Relaxed point defects in Zn2BeS3 (Cmc21)

Each is one defect in a periodic cell, named by the atoms that it adds and removes. Nearby atoms may have rearranged, and its site needn't be the most stable one. Unless it was free, the lattice is the bulk crystal's, which may come from another functional.

P in place of one S atom (Be12PS35Zn24, charge +1), loosely relaxed in r2SCAN:
72
Lattice="-11.0357 0 0 -5.5179 -9.564 0 0 0 12.0703" pbc="T T T"
S -9.423 -7.629 0.698
S -12.795 -7.474 0.676
S -3.657 -4.291 0.679
S -1.745 -1.186 0.679
S -9.465 -0.872 0.682
S -6.945 -5.202 0.837
S -10.854 -4.061 0.881
S -5.572 -0.961 0.876
P -5.878 -7.106 1.024
Zn -12.835 -7.451 3.014
Zn -9.264 -7.511 3.028
Zn -3.685 -4.275 3.03
Be -10.979 -4.199 3.028
Zn -9.259 -1.058 3.02
Zn -1.791 -1.091 3.011
Be -5.555 -1.046 3.034
Zn -7.245 -4.383 3.111
Be -5.566 -7.38 3.161
S -7.271 -2.122 3.612
S -14.849 -8.406 3.697
S -9.296 -5.272 3.711
S -12.706 -5.23 3.673
S -3.816 -2.044 3.681
S -7.272 -8.455 3.761
S -11.072 -8.685 3.902
S -11.024 -2.276 3.898
S -5.438 -5.47 4.002
Be -11.056 -8.557 6.042
Zn -14.768 -8.457 6.022
Zn -12.797 -5.284 6.002
Zn -9.221 -5.305 6.042
Be -11.027 -2.171 6.042
Zn -7.323 -2.117 5.976
Zn -3.735 -2.099 6.009
Zn -7.35 -8.506 6.068
Be -5.484 -5.352 6.111
S -12.758 -7.506 6.703
S -9.344 -7.522 6.723
S -7.217 -4.32 6.737
S -3.755 -4.316 6.704
S -1.719 -1.167 6.718
S -9.309 -1.123 6.679
S -5.542 -7.299 6.922
S -11.01 -4.1 6.92
S -5.543 -0.926 6.902
Zn -9.239 -7.462 9.036
Zn -12.822 -7.432 9.012
Be -5.535 -7.398 9.028
Zn -3.625 -4.228 8.992
Zn -9.263 -1.06 8.993
Zn -1.789 -1.079 9.033
Be -5.535 -1.007 9.036
Zn -7.289 -4.285 9.058
Be -11.003 -4.19 9.058
S -14.849 -8.388 9.704
S -7.247 -8.429 9.733
S -12.7 -5.226 9.737
S -7.265 -2.044 9.733
S -3.814 -2.024 9.711
S -5.426 -5.44 9.846
S -9.283 -5.234 9.755
S -11.054 -8.65 9.925
S -11.017 -2.258 9.929
Be -5.154 -5.355 11.876
Zn -7.482 -1.512 11.908
Zn -14.886 -8.149 11.991
Zn -9.229 -5.465 12.042
Zn -3.744 -2.094 12.009
Be -11.111 -8.575 12.06
Zn -7.388 -8.541 12.052
Zn -12.677 -5.235 12.062
Be -11.033 -2.124 12.051

P in place of one S atom (Be12PS35Zn24, charge +3), loosely relaxed in r2SCAN:
72
Lattice="-11.0357 0 0 -5.5179 -9.564 0 0 0 12.0703" pbc="T T T"
Be -10.967 -8.558 0.017
Zn -14.688 -8.327 0.095
S -3.697 -4.546 0.642
S -7.422 -4.084 0.555
S -12.627 -7.518 0.719
S -9.258 -7.474 0.713
S -1.803 -1.268 0.723
S -9.453 -0.96 0.726
S -11.015 -4.067 0.908
S -5.563 -0.92 0.894
P -4.939 -6.289 0.998
Zn -7.421 -4.253 2.849
Zn -12.732 -7.507 3.034
Zn -9.221 -7.49 3.042
S -5.476 -5.732 3.012
Be -11.003 -4.246 3.045
Zn -3.51 -4.245 3.044
Zn -9.219 -1.177 3.031
Be -5.538 -1.061 3.026
Zn -1.79 -1.203 3.071
Be -5.476 -7.698 3.594
S -12.691 -5.315 3.743
S -9.285 -5.278 3.697
S -7.214 -2.129 3.697
S -3.83 -2.112 3.705
S -14.725 -8.524 3.779
S -7.256 -8.55 3.753
S -10.982 -8.717 3.922
S -11.011 -2.332 3.918
Zn -9.271 -5.328 6.024
Zn -7.326 -2.091 6.026
Zn -3.754 -2.109 6.042
Be -11.02 -8.588 6.06
Zn -7.38 -8.562 6.111
Zn -14.689 -8.539 6.12
Zn -12.793 -5.359 6.077
Be -11.031 -2.207 6.054
S -9.327 -7.53 6.714
Be -5.519 -5.361 6.658
S -3.78 -4.356 6.689
S -7.25 -4.342 6.658
S -9.331 -1.172 6.745
S -1.726 -1.209 6.724
S -12.722 -7.56 6.759
S -11.033 -4.122 6.921
S -5.529 -0.938 6.925
S -5.526 -7.368 6.951
Zn -9.25 -7.458 9.016
Zn -3.659 -4.257 9.035
Be -11.034 -4.201 9.044
Zn -7.426 -4.164 8.98
Zn -1.776 -1.13 9.029
Zn -12.808 -7.483 9.075
Be -5.522 -7.411 9.118
Zn -9.28 -1.016 9.061
Be -5.538 -1 9.052
S -7.243 -8.452 9.723
S -12.732 -5.252 9.713
S -9.336 -5.245 9.697
S -3.818 -2.056 9.724
S -7.273 -1.977 9.707
S -14.851 -8.354 9.844
S -5.582 -5.386 9.791
S -11.026 -2.276 9.949
S -11 -8.656 9.962
Be -5.917 -5.041 11.753
Zn -7.68 -8.788 11.895
Zn -12.624 -5.361 11.992
Zn -9.306 -5.272 11.987
Zn -3.846 -2.041 11.993
Zn -7.472 -1.859 11.995
Be -11.054 -2.157 12.057

P in place of one S atom (Be12PS35Zn24, charge +2, atomic moments summing to 0.6 μB), loosely relaxed in r2SCAN:
72
Lattice="-11.0357 0 0 -5.5179 -9.564 0 0 0 12.0703" pbc="T T T"
S -7.244 -4.322 0.625
S -12.761 -7.507 0.669
S -9.349 -7.504 0.675
S -3.802 -4.338 0.679
S -1.736 -1.162 0.68
S -9.318 -1.109 0.654
S -5.611 -7.303 0.78
S -11.018 -4.089 0.886
S -5.533 -0.921 0.87
Be -5.792 -7.474 2.781
Zn -7.624 -4.059 2.81
Zn -12.768 -7.362 2.944
Zn -9.266 -1.382 2.874
Zn -9.289 -7.474 2.969
Zn -3.614 -4.256 2.955
Be -10.992 -4.194 3.009
Zn -1.865 -1.132 2.977
Be -5.531 -1.005 2.98
S -7.305 -8.481 3.706
S -12.675 -5.189 3.737
S -9.295 -5.25 3.716
S -3.864 -2.089 3.708
S -7.252 -2.013 3.729
S -11.089 -8.653 3.896
P -14.972 -7.748 3.929
S -11.058 -2.252 3.913
S -5.041 -5.912 4.047
Zn -3.729 -2.12 6.046
Be -11.041 -8.557 6.055
Zn -7.34 -8.506 6.069
Zn -14.765 -8.445 6.145
Zn -12.785 -5.287 6.084
Zn -9.218 -5.297 6.064
Be -11.024 -2.156 6.074
Zn -7.309 -2.121 6.094
Be -5.425 -5.455 6.201
S -7.172 -4.372 6.646
S -9.327 -7.516 6.703
S -3.758 -4.339 6.745
S -1.719 -1.164 6.713
S -9.303 -1.117 6.698
S -12.724 -7.51 6.756
S -10.994 -4.081 6.927
S -5.515 -0.918 6.917
S -5.568 -7.338 7.034
Zn -9.248 -7.458 9.03
Zn -7.281 -4.282 8.999
Zn -9.239 -1.07 9.04
Zn -1.79 -1.105 9.041
Zn -12.813 -7.458 9.075
Be -5.538 -7.406 9.14
Zn -3.692 -4.27 9.073
Be -11.017 -4.195 9.066
Be -5.52 -1.016 9.058
S -7.267 -8.451 9.717
S -12.729 -5.236 9.741
S -9.295 -5.227 9.695
S -7.242 -2.06 9.689
S -3.806 -2.046 9.726
S -14.831 -8.42 9.753
S -11.028 -8.659 9.942
S -5.504 -5.454 9.941
S -11.019 -2.269 9.938
Zn -7.414 -8.535 11.997
Zn -14.771 -8.444 12.048
Zn -12.822 -5.274 12.046
Zn -9.271 -5.305 11.995
Zn -7.306 -2.082 11.987
Zn -3.739 -2.112 12.034
Be -11.042 -8.562 12.063
Be -5.508 -5.349 12.051
Be -11.054 -2.168 12.058

P in place of one S atom (Be24PS71Zn48, charge -1), relaxed in r2SCAN:
144
Lattice="11.0357 6.376 6.0351 -11.0357 6.376 6.0351 0 -12.752 6.0351" pbc="T T T"
Be 0.001 -4.208 3.032
Zn -1.763 -1.083 3.016
Zn 1.798 -1.001 3.024
Zn -3.735 2.101 3.015
Zn 3.645 2.058 3.038
Be -0.01 2.176 3.025
S -1.753 1.144 3.696
P 1.682 1.155 3.689
S 0.007 -2.3 3.902
Zn 1.79 1.081 5.943
Be -0.003 -8.548 6.04
Zn -1.799 -5.284 6.023
Zn 1.799 -5.292 6.029
Be 0.015 -2.172 6.039
Zn -3.715 -2.091 6.021
Zn 3.698 -2.095 6.004
Be -5.514 1.019 6.046
Be 5.513 1.023 6.044
Zn -1.77 1.094 6.018
Be -0.003 4.189 6.044
Zn 3.725 4.238 6.011
Zn -7.325 4.279 6.027
Zn -3.729 4.281 6.025
Zn 7.315 4.28 6.026
S -1.72 -7.508 6.714
S 1.718 -7.517 6.72
S -3.804 -4.318 6.716
S 3.807 -4.327 6.716
S -1.709 -1.138 6.721
S 1.715 -1.147 6.748
S -7.232 2.044 6.713
S 3.809 2.041 6.747
S -3.799 2.052 6.717
S 7.241 2.051 6.719
S -9.321 5.215 6.699
S -1.716 5.237 6.72
S 1.719 5.23 6.713
S 9.327 5.232 6.715
S -0.019 -10.466 6.895
S -0.003 -4.109 6.919
S -5.514 -0.913 6.921
S 5.506 -0.915 6.921
S -0.001 2.276 6.948
S -5.522 5.463 6.918
S 5.514 5.457 6.918
Zn -1.801 -7.447 9.046
Zn -3.729 -4.261 9.041
Zn 3.73 -4.274 9.04
Zn 7.311 -4.265 9.044
Zn -9.233 -1.088 9.048
Zn -1.779 -1.089 9.044
Zn 1.799 -1.088 9.045
Zn 9.246 -1.091 9.048
Zn -7.305 2.11 9.041
Zn -3.712 2.111 9.041
Zn 3.728 2.097 9.044
Zn 7.32 2.115 9.042
Zn -1.785 5.291 9.043
Zn 1.795 5.287 9.033
Zn 3.717 8.467 9.045
Zn 1.808 -7.488 9.06
Be -5.52 -7.394 9.059
Be 5.518 -7.387 9.064
Zn -7.313 -4.274 9.054
Be 0.003 -4.206 9.061
Be -5.512 -1.014 9.064
Be 5.518 -1.015 9.063
Be -0.001 2.173 9.067
Be -5.522 5.362 9.074
Be 5.516 5.355 9.061
Zn -3.734 8.471 9.051
Be 0 8.544 9.061
S -3.81 -8.419 9.732
S 3.826 -8.417 9.731
S -1.724 -5.221 9.735
S 1.72 -5.236 9.729
S 3.808 -2.053 9.746
S -7.226 -2.048 9.733
S -3.797 -2.044 9.739
S 7.235 -2.047 9.739
S -9.313 1.132 9.734
S -1.714 1.133 9.743
S 9.318 1.129 9.732
S -7.225 4.307 9.727
S -3.791 4.329 9.738
S 3.8 4.324 9.743
S 7.238 4.333 9.732
S -1.711 7.514 9.735
S 1.712 7.51 9.738
S 1.717 1.137 9.752
S -0.027 -8.623 9.936
S -5.512 -5.464 9.93
S 5.527 -5.454 9.936
S 0.007 -2.279 9.948
S -5.507 0.912 9.933
S 5.528 0.914 9.943
S 0.006 4.103 9.945
S -5.5 7.291 9.941
S 5.506 7.284 9.938
S 0.001 10.474 9.927
Zn 1.791 -5.304 12.05
Be -5.515 -5.355 12.077
Be 5.517 -5.366 12.08
Zn -9.23 -5.292 12.112
Zn -1.787 -5.297 12.06
Zn 9.25 -5.295 12.06
Be 0.004 -2.174 12.086
Zn -7.316 -2.125 12.067
Zn -3.721 -2.111 12.068
Zn 3.72 -2.121 12.066
Zn 7.318 -2.115 12.068
Be -5.518 1.012 12.077
Be 5.523 1.012 12.081
Zn -1.803 1.087 12.064
Zn 1.801 1.082 12.071
Be 0.002 4.202 12.084
Zn -3.742 4.28 12.064
Zn 3.735 4.268 12.063
Zn -1.799 7.448 12.062
Zn 1.798 7.453 12.067
Be 0.008 10.573 12.074
S -7.209 -4.324 12.743
S -3.791 -4.33 12.754
S 3.797 -4.339 12.754
S 7.23 -4.334 12.753
S -1.712 -1.14 12.753
S 1.72 -1.142 12.763
S 3.809 2.045 12.76
S -3.806 2.052 12.753
S -1.718 5.227 12.756
S 1.722 5.229 12.757
S 0.005 -4.106 12.954
S -5.517 -0.916 12.951
S 5.516 -0.92 12.952
S 0 2.269 12.957
S -0.003 8.637 12.953
Zn -1.795 -1.089 15.079
Zn 1.802 -1.079 15.095
Be 0.006 2.165 15.103
S 3.806 -2.059 15.765
S -3.798 -2.047 15.767
S -1.718 1.137 15.764
S 1.719 1.14 15.785
S 0.004 4.101 15.965

P in place of one S atom (Be24PS71Zn48, atomic moments summing to 0.6 μB), relaxed in r2SCAN:
144
Lattice="11.0357 6.376 6.0351 -11.0357 6.376 6.0351 0 -12.752 6.0351" pbc="T T T"
Be 0.023 -4.18 3.026
Zn -1.77 -1.076 3.01
Zn 1.901 -1.059 2.981
Zn 3.762 2.04 2.958
Zn -3.718 2.097 3.009
Be -0.019 2.241 2.997
S -1.709 1.149 3.708
P 1.647 1.153 3.73
S 0.053 -2.233 3.895
Be -0.011 -8.533 6.033
Zn -1.804 -5.271 6.025
Zn 1.796 -5.278 6.023
Be 0.018 -2.158 6.049
Zn -3.725 -2.091 6.028
Zn 3.721 -2.098 6.036
Be -5.509 1.019 6.048
Zn -1.773 1.088 6.043
Zn 1.781 1.084 6.008
Zn 3.709 4.244 6.047
Zn -7.303 4.27 6.012
Zn -3.715 4.277 6.025
Zn 7.314 4.277 6.029
Be 5.514 1.016 6.061
Be -0.005 4.201 6.055
S -1.723 -7.498 6.712
S 1.708 -7.506 6.717
S -3.809 -4.316 6.721
S 3.804 -4.327 6.722
S -1.71 -1.141 6.721
S 1.725 -1.141 6.749
S -7.228 2.049 6.714
S 3.799 2.034 6.744
S 7.235 2.05 6.721
S -3.795 2.051 6.722
S -9.31 5.233 6.698
S -1.714 5.245 6.722
S 1.713 5.24 6.72
S 9.325 5.236 6.718
S -0.026 -10.456 6.892
S 0 -4.095 6.915
S -5.516 -0.909 6.925
S 5.518 -0.913 6.929
S -5.515 5.457 6.921
S 5.51 5.451 6.919
S -0.003 2.285 6.953
Zn 1.785 -7.456 9.045
Zn -1.815 -7.436 9.039
Zn -7.306 -4.274 9.043
Zn -3.731 -4.259 9.044
Zn 3.729 -4.271 9.045
Zn 7.296 -4.273 9.045
Zn -9.237 -1.087 9.044
Zn -1.781 -1.089 9.05
Zn -7.297 2.082 9.037
Zn -3.706 2.097 9.048
Zn 7.325 2.116 9.047
Zn -1.776 5.288 9.044
Zn 1.799 5.296 9.047
Zn -3.712 8.466 9.045
Be -5.516 -7.395 9.058
Be 5.501 -7.421 9.064
Be 0.002 -4.199 9.061
Zn 1.798 -1.084 9.061
Zn 9.248 -1.075 9.052
Be -5.511 -1.016 9.066
Be 5.522 -1.015 9.071
Zn 3.729 2.096 9.064
Be 0.001 2.179 9.079
Be -5.493 5.337 9.064
Be 5.525 5.356 9.064
Zn 3.733 8.472 9.05
Be 0.002 8.551 9.068
S 3.772 -8.481 9.74
S -3.805 -8.426 9.733
S -1.722 -5.218 9.735
S 1.718 -5.234 9.736
S 3.81 -2.051 9.745
S -7.23 -2.049 9.734
S -3.798 -2.043 9.741
S 7.238 -2.049 9.739
S -9.311 1.141 9.732
S -1.708 1.133 9.748
S 9.337 1.163 9.736
S -7.191 4.293 9.744
S -3.779 4.32 9.74
S 3.808 4.327 9.74
S 7.251 4.339 9.735
S -1.709 7.511 9.744
S 1.718 7.518 9.74
S 1.717 1.141 9.751
S -0.029 -8.607 9.939
S -5.514 -5.466 9.933
S 5.505 -5.487 9.94
S 0.006 -2.277 9.948
S -5.506 0.908 9.942
S 5.534 0.916 9.942
S -5.508 7.266 9.948
S 5.525 7.285 9.94
S -0.004 10.482 9.936
S 0.009 4.108 9.951
Be -5.513 -5.371 12.072
Be 5.509 -5.37 12.084
Zn -9.268 -5.285 12.063
Zn -1.788 -5.289 12.061
Zn 1.781 -5.288 12.063
Zn 9.234 -5.297 12.051
Be -0.002 -2.169 12.088
Zn -7.33 -2.099 12.056
Zn -3.726 -2.112 12.067
Zn 3.721 -2.118 12.068
Zn 7.314 -2.112 12.066
Be -5.522 1.01 12.084
Be 5.522 1.013 12.083
Zn -1.807 1.085 12.07
Zn 1.796 1.087 12.071
Be 0.001 4.205 12.089
Zn -3.734 4.276 12.067
Zn 3.735 4.271 12.064
Zn -1.795 7.45 12.071
Zn 1.801 7.452 12.065
Be 0.002 10.577 12.078
S -7.236 -4.333 12.725
S -3.805 -4.335 12.757
S 3.797 -4.337 12.759
S 7.226 -4.337 12.752
S -1.722 -1.141 12.757
S 1.717 -1.141 12.759
S -3.813 2.049 12.757
S 3.808 2.047 12.755
S -1.718 5.233 12.762
S 1.721 5.232 12.757
S -0.003 -4.098 12.962
S -5.528 -0.926 12.958
S 5.518 -0.92 12.953
S -0.005 2.272 12.956
S 0.005 8.648 12.953
Zn -1.806 -1.089 15.081
Zn 1.799 -1.081 15.084
Be -0.005 2.173 15.096
S -3.812 -2.063 15.773
S 3.806 -2.052 15.762
S -1.725 1.138 15.764
S 1.713 1.145 15.769
S 0.002 4.106 15.967
